Relaxed structures: Pm-3m Ca3PN(100) on R-3c GaBO3(10-11)

2 cells of Ca3PN(100) on 2 of GaBO3(10-11), with [001] along [1-210]; the film is strained by +4.2% and −2.7% in the plane and −0.1% along its normal. The learned potential PET-MAD placed the film on the substrate, for up to three pairs of terminations. DFT then relaxed up to 6 Å on each side of the interface, with the rest of the substrate held and the rest of the film rigid, and the same atoms of each slab alone.

The interface (18 B, 30 Ca, 18 Ga, 10 N, 54 O and 10 P atoms), relaxed in r2SCAN+rVV10:
140
Lattice="4.5717 0 0 0 9.7914 0 0 0 56" pbc="T T F"
O 2.99 3.424 7.11
O 0.84 0.982 7.534
Ga 4.534 2.602 7.633
O 3.332 9.538 7.974
O 0.968 4.112 8.14
B 0.04 0.026 8.235
B 2.361 4.017 8.157
O 1.503 6.586 9.008
Ga 2.28 0.593 9.241
O 3.749 1.945 9.24
O 3.03 4.423 9.31
Ga 0.042 5.532 9.354
O 0.716 9.318 9.359
B 2.199 7 10.079
O 3.595 7.067 10.056
O 1.344 2.194 10.186
B 4.551 2.178 10.308
O 2.991 9.693 10.946
O 0.691 4.735 10.979
Ga 4.563 8.487 11.058
Ga 2.292 3.618 11.159
O 1.575 7.346 11.295
O 3.888 2.499 11.453
O 0.914 0.218 12.072
B 2.287 0.205 12.103
B 0.003 5.096 12.121
O 3.2 5.128 12.056
O 1.597 2.863 12.863
O 3.883 7.759 12.863
Ga 0 1.694 13.059
Ga 2.286 6.59 13.059
O 2.975 0.525 13.255
O 0.689 5.42 13.255
B 2.286 3.185 14.012
O 3.664 3.185 14.012
B 0 8.08 14.012
O 1.378 8.08 14.012
O 0.689 0.949 14.77
O 2.975 5.844 14.77
Ga 0 4.675 14.965
Ga 2.286 9.571 14.965
O 1.597 3.506 15.161
O 3.883 8.402 15.161
B 0 1.27 15.918
O 3.194 1.27 15.918
O 0.908 6.166 15.918
B 2.286 6.166 15.918
O 3.883 3.93 16.676
O 1.597 8.826 16.676
Ga 2.286 2.761 16.872
Ga 0 7.657 16.872
O 0.689 1.592 17.067
O 2.975 6.488 17.067
B 0 4.252 17.825
O 1.378 4.252 17.825
B 2.286 9.148 17.825
O 3.664 9.148 17.825
O 2.975 2.016 18.582
O 0.689 6.912 18.582
Ga 0 0.847 18.778
Ga 2.286 5.743 18.778
O 3.883 4.574 18.974
O 1.597 9.469 18.974
O 0.905 2.323 19.733
B 2.277 2.349 19.707
B 4.567 7.253 19.713
O 3.192 7.24 19.751
O 3.872 0.113 20.542
O 1.592 5.011 20.457
Ga 0.008 3.838 20.68
O 2.97 2.708 20.837
Ga 2.295 8.736 20.754
O 0.683 7.583 20.859
B 2.244 5.326 21.628
O 1.356 0.373 21.746
B 4.536 0.439 21.724
O 3.63 5.327 21.689
O 0.676 3.057 22.361
Ga 2.336 1.934 22.474
Ga 4.535 6.869 22.486
O 2.897 7.949 22.532
O 1.516 5.591 22.739
O 3.876 0.831 22.838
B 0 3.366 23.538
O 3.179 3.3 23.571
O 0.784 7.943 23.719
B 2.137 8.252 23.706
Ga 2.25 4.783 24.39
O 0.652 3.751 24.642
O 2.555 8.98 24.767
Ca 0.105 9.721 24.996
N 2.596 5.865 25.746
Ca 0.175 5.194 26.413
Ca 2.455 7.786 26.93
P 0.153 9.164 27.886
Ca 2.378 1.774 28.08
P 0.094 3.639 28.537
Ca 0.102 6.442 29.909
N 2.384 1.509 30.337
Ca 2.385 4.116 30.327
N 2.389 6.559 30.315
Ca 0.098 1.583 30.443
Ca 2.38 8.912 30.377
Ca 2.385 1.616 32.654
P 0.1 4.064 32.654
Ca 2.385 6.511 32.654
P 0.1 8.959 32.654
Ca 0.1 1.616 35.001
N 2.385 1.616 35.001
Ca 2.385 4.064 35.001
Ca 0.1 6.511 35.001
N 2.385 6.511 35.001
Ca 2.385 8.959 35.001
Ca 2.385 1.616 37.349
P 0.1 4.064 37.349
Ca 2.385 6.511 37.349
P 0.1 8.959 37.349
Ca 0.1 1.616 39.696
N 2.385 1.616 39.696
Ca 2.385 4.064 39.696
Ca 0.1 6.511 39.696
N 2.385 6.511 39.696
Ca 2.385 8.959 39.696
Ca 2.385 1.616 42.044
P 0.1 4.064 42.044
Ca 2.385 6.511 42.044
P 0.1 8.959 42.044
Ca 2.385 8.97 44.085
N 2.386 1.602 44.399
Ca 0.1 6.512 44.391
N 2.386 6.563 44.382
Ca 0.1 1.769 44.535
Ca 2.385 4.086 44.472
P 0.1 8.865 46.431
P 0.095 4.381 46.594
Ca 2.385 0.769 46.682
Ca 2.384 6.815 46.66
Ca 2.38 3.629 48.303
N 2.381 1.528 48.807
Ca 0.098 0.855 49.03

The strained slab of Pm-3m Ca3PN(100) alone (30 Ca, 10 N and 10 P atoms), relaxed in r2SCAN+rVV10:
50
Lattice="4.5717 0 0 0 9.7914 0 0 0 38.4" pbc="T T F"
Ca 0.065 5.886 7.504
N 2.35 6.564 7.708
Ca 2.35 8.671 8.243
Ca 2.351 2.053 9.891
Ca 2.35 5.807 9.85
P 0.064 9.415 9.919
P 0.065 4.103 10.108
Ca 0.065 6.785 12.021
Ca 0.065 1.755 12.149
N 2.351 6.621 12.125
Ca 2.351 9.117 12.059
N 2.351 1.796 12.156
Ca 2.351 4.201 12.454
Ca 2.351 1.745 14.504
P 0.065 4.192 14.504
Ca 2.351 6.64 14.504
P 0.065 9.088 14.504
Ca 0.065 1.745 16.852
N 2.351 1.745 16.852
Ca 2.351 4.192 16.852
Ca 0.065 6.64 16.852
N 2.351 6.64 16.852
Ca 2.351 9.088 16.852
Ca 2.351 1.745 19.199
P 0.065 4.192 19.199
Ca 2.351 6.64 19.199
P 0.065 9.088 19.199
Ca 0.065 1.745 21.547
N 2.351 1.745 21.547
Ca 2.351 4.192 21.547
Ca 0.065 6.64 21.547
N 2.351 6.64 21.547
Ca 2.351 9.088 21.547
Ca 2.351 1.745 23.894
P 0.065 4.192 23.894
Ca 2.351 6.64 23.894
P 0.065 9.088 23.894
Ca 2.351 9.099 25.936
N 2.351 1.731 26.25
Ca 0.066 6.641 26.242
N 2.351 6.692 26.232
Ca 2.35 4.215 26.322
Ca 0.065 1.898 26.385
P 0.065 8.994 28.281
P 0.06 4.51 28.444
Ca 2.35 0.898 28.532
Ca 2.35 6.944 28.511
Ca 2.345 3.758 30.154
N 2.346 1.657 30.657
Ca 0.063 0.984 30.881

The interface (18 B, 30 Ca, 18 Ga, 10 N, 54 O and 10 P atoms), relaxed in r2SCAN+rVV10:
140
Lattice="4.5717 0 0 0 9.7914 0 0 0 56" pbc="T T F"
O 2.99 3.424 7.205
O 0.84 0.982 7.629
Ga 4.534 2.602 7.728
O 3.332 9.538 8.069
O 0.968 4.112 8.235
B 0.04 0.026 8.33
B 2.361 4.017 8.252
O 1.503 6.586 9.102
Ga 2.28 0.593 9.336
O 3.749 1.945 9.335
O 3.03 4.423 9.405
Ga 0.042 5.532 9.449
O 0.716 9.318 9.453
B 2.199 7 10.174
O 3.595 7.067 10.151
O 1.344 2.194 10.28
B 4.551 2.178 10.403
O 2.991 9.693 11.041
O 0.691 4.735 11.074
Ga 4.563 8.487 11.153
Ga 2.292 3.618 11.253
O 1.575 7.346 11.39
O 3.888 2.499 11.548
O 0.914 0.218 12.166
B 2.287 0.205 12.197
B 0.003 5.096 12.215
O 3.2 5.128 12.151
O 1.597 2.863 12.958
O 3.883 7.759 12.958
Ga 0 1.694 13.154
Ga 2.286 6.59 13.154
O 2.975 0.525 13.349
O 0.689 5.42 13.349
B 2.286 3.185 14.107
O 3.664 3.185 14.107
B 0 8.08 14.107
O 1.378 8.08 14.107
O 0.689 0.949 14.864
O 2.975 5.844 14.864
Ga 0 4.675 15.06
Ga 2.286 9.571 15.06
O 1.597 3.506 15.256
O 3.883 8.402 15.256
B 0 1.27 16.013
O 3.194 1.27 16.013
O 0.908 6.166 16.013
B 2.286 6.166 16.013
O 3.883 3.93 16.77
O 1.597 8.826 16.77
Ga 2.286 2.761 16.966
Ga 0 7.657 16.966
O 0.689 1.592 17.162
O 2.975 6.488 17.162
B 0 4.252 17.919
O 1.378 4.252 17.919
B 2.286 9.148 17.919
O 3.664 9.148 17.919
O 2.975 2.016 18.677
O 0.689 6.912 18.677
Ga 0 0.847 18.873
Ga 2.286 5.743 18.873
O 3.883 4.574 19.069
O 1.597 9.469 19.069
B 2.267 2.37 19.783
B 0.019 7.219 19.845
O 3.211 7.202 19.835
O 0.894 2.33 19.862
O 3.848 0.109 20.539
O 1.579 4.979 20.595
Ga 4.556 3.881 20.815
Ga 2.288 8.659 20.796
O 2.946 2.748 20.917
O 0.718 7.519 20.988
B 4.457 0.472 21.713
B 2.255 5.245 21.775
O 3.626 5.271 21.784
O 1.273 0.384 21.884
O 3.148 8.061 22.446
Ga 2.194 2.013 22.474
O 0.565 3.03 22.636
O 3.75 0.957 22.754
Ga 0.002 6.727 22.814
O 1.514 5.426 22.906
B 2.462 8.326 23.637
O 1.165 7.916 23.73
B 4.348 2.774 23.78
O 2.985 3.153 23.811
Ca 0.537 0.042 24.511
O 2.91 9.202 24.586
Ga 1.98 4.745 24.705
O 0.33 2.306 24.939
P 3.732 6.217 25.005
Ca 3.921 3.904 26.531
N 1.617 4.289 26.64
Ca 1.276 6.724 26.743
Ca 3.356 8.814 26.744
N 1.04 9.291 26.873
Ca 1.368 1.766 27.046
P 3.669 2.063 29.107
Ca 1.508 4.41 29.066
Ca 1.124 9.097 29.137
P 3.546 6.858 29.219
Ca 1.319 1.938 31.444
N 1.319 4.385 31.444
Ca 3.605 4.385 31.444
Ca 1.319 6.833 31.444
N 1.319 9.281 31.444
Ca 3.605 9.281 31.444
P 3.605 1.938 33.791
Ca 1.319 4.385 33.791
P 3.605 6.833 33.791
Ca 1.319 9.281 33.791
Ca 1.319 1.938 36.139
N 1.319 4.385 36.139
Ca 3.605 4.385 36.139
Ca 1.319 6.833 36.139
N 1.319 9.281 36.139
Ca 3.605 9.281 36.139
P 3.605 1.938 38.487
Ca 1.319 4.385 38.487
P 3.605 6.833 38.487
Ca 1.319 9.281 38.487
Ca 1.319 1.938 40.834
N 1.319 4.385 40.834
Ca 3.605 4.385 40.834
Ca 1.319 6.833 40.834
N 1.319 9.281 40.834
Ca 3.605 9.281 40.834
P 3.603 2.019 43.034
P 3.604 6.686 43.032
Ca 1.318 4.307 43.13
Ca 1.314 9.437 43.236
Ca 1.317 6.888 45.031
Ca 3.604 4.242 45.318
Ca 1.318 1.779 45.535
N 1.316 9.184 45.545
N 1.318 4.616 45.6
Ca 3.605 9.392 46.332
P 3.601 2.276 47.378
Ca 1.314 3.877 47.796

The strained slab of Pm-3m Ca3PN(100) alone (30 Ca, 10 N and 10 P atoms), relaxed in r2SCAN+rVV10:
50
Lattice="4.5717 0 0 0 9.7914 0 0 0 38.4" pbc="T T F"
Ca 0.318 8.072 7.519
P 2.604 6.484 7.93
Ca 2.604 3.833 9.044
N 0.318 8.816 9.695
N 0.318 3.6 9.786
Ca 0.318 5.986 9.781
Ca 2.604 8.429 10.015
Ca 0.318 1.298 10.279
Ca 0.32 3.84 12.112
Ca 0.319 8.513 12.217
P 2.604 1.093 12.263
P 2.605 6.225 12.252
Ca 0.32 1.247 14.502
N 0.32 3.695 14.502
Ca 2.606 3.695 14.502
Ca 0.32 6.143 14.502
N 0.32 8.591 14.502
Ca 2.606 8.591 14.502
P 2.606 1.247 16.85
Ca 0.32 3.695 16.85
P 2.606 6.143 16.85
Ca 0.32 8.591 16.85
Ca 0.32 1.247 19.198
N 0.32 3.695 19.198
Ca 2.606 3.695 19.198
Ca 0.32 6.143 19.198
N 0.32 8.591 19.198
Ca 2.606 8.591 19.198
P 2.606 1.247 21.545
Ca 0.32 3.695 21.545
P 2.606 6.143 21.545
Ca 0.32 8.591 21.545
Ca 0.32 1.247 23.893
N 0.32 3.695 23.893
Ca 2.606 3.695 23.893
Ca 0.32 6.143 23.893
N 0.32 8.591 23.893
Ca 2.606 8.591 23.893
P 2.603 1.329 26.092
P 2.604 5.996 26.09
Ca 0.318 3.617 26.189
Ca 0.314 8.747 26.295
Ca 0.317 6.198 28.089
Ca 2.604 3.552 28.377
Ca 0.318 1.089 28.593
N 0.317 8.494 28.604
N 0.318 3.926 28.658
Ca 2.605 8.701 29.39
P 2.601 1.586 30.437
Ca 0.314 3.187 30.854
